Relaxed surfaces of Ba5Sc2Ru2O13 (Cmcm)

Miller indices refer to the conventional cell with roughly a = 5.7 Å, b = 37.7 Å, c = 5.7 Å. A slab's termination, or an adsorbate's site, needn't be the most stable one. Unless it was free, the lattice is the bulk crystal's, which may come from another functional.

A (010) slab (20 Ba, 52 O, 8 Ru and 8 Sc atoms), relaxed in r2SCAN:
88
Lattice="8.1365 0 0 -0.0036 8.1439 0 0 0 32.2164" pbc="T T F"
O 3.049 3.054 7.915
O 7.116 7.126 7.915
O 7.118 3.055 8.024
O 3.048 7.127 8.024
Ba 1.016 1.018 8.079
Ba 5.084 1.018 8.079
Ba 1.014 5.09 8.079
Ba 5.083 5.09 8.079
Sc 3.05 3.054 9.922
Sc 7.116 7.126 9.922
O 3.051 0.944 9.972
O 7.119 1.092 9.972
O 0.943 3.054 9.969
O 5.157 3.054 9.969
Ru 7.118 3.054 9.97
O 7.117 5.016 9.972
O 3.049 5.164 9.972
O 1.087 7.126 9.969
Ru 3.048 7.126 9.97
O 5.009 7.126 9.969
O 7.118 3.054 11.957
O 3.048 7.126 11.957
Ba 1.017 1.018 12.059
Ba 5.085 1.018 12.059
O 3.05 3.054 12.116
Ba 1.015 5.09 12.059
Ba 5.083 5.09 12.059
O 7.116 7.126 12.116
O 7.119 0.948 14.069
O 3.051 1.088 14.069
O 1.084 3.054 14.068
Ru 3.05 3.054 14.065
O 5.016 3.054 14.068
Sc 7.118 3.054 14.074
O 3.049 5.02 14.069
O 7.117 5.16 14.069
O 0.946 7.126 14.068
Sc 3.048 7.126 14.074
O 5.15 7.126 14.068
Ru 7.116 7.126 14.065
O 3.05 3.054 16.038
O 7.116 7.126 16.038
Ba 1.017 1.018 16.108
Ba 5.085 1.018 16.108
Ba 1.015 5.09 16.108
Ba 5.083 5.09 16.108
O 7.118 3.054 16.178
O 3.048 7.126 16.178
O 3.051 0.948 18.147
O 7.119 1.088 18.148
O 0.948 3.054 18.148
Sc 3.05 3.054 18.142
O 5.152 3.054 18.148
O 7.117 5.02 18.147
O 3.049 5.16 18.148
O 1.082 7.126 18.148
O 5.014 7.126 18.148
Sc 7.116 7.126 18.142
Ru 7.118 3.054 18.152
Ru 3.048 7.126 18.152
O 7.118 3.054 20.101
O 3.048 7.126 20.101
Ba 1.016 1.018 20.157
Ba 5.085 1.018 20.157
Ba 1.015 5.09 20.157
Ba 5.083 5.09 20.157
O 3.05 3.054 20.259
O 7.116 7.126 20.259
O 7.119 0.944 22.245
O 3.051 1.092 22.245
O 1.088 3.054 22.248
Ru 3.05 3.054 22.246
O 5.011 3.054 22.248
O 3.049 5.016 22.245
O 7.117 5.164 22.245
O 0.941 7.126 22.248
O 5.155 7.126 22.248
Ru 7.116 7.126 22.246
Sc 7.118 3.054 22.295
Sc 3.048 7.126 22.295
Ba 1.017 1.018 24.137
Ba 5.085 1.018 24.137
Ba 1.015 5.09 24.137
Ba 5.084 5.09 24.137
O 3.05 3.053 24.193
O 7.116 7.125 24.193
O 7.118 3.053 24.301
O 3.048 7.125 24.301
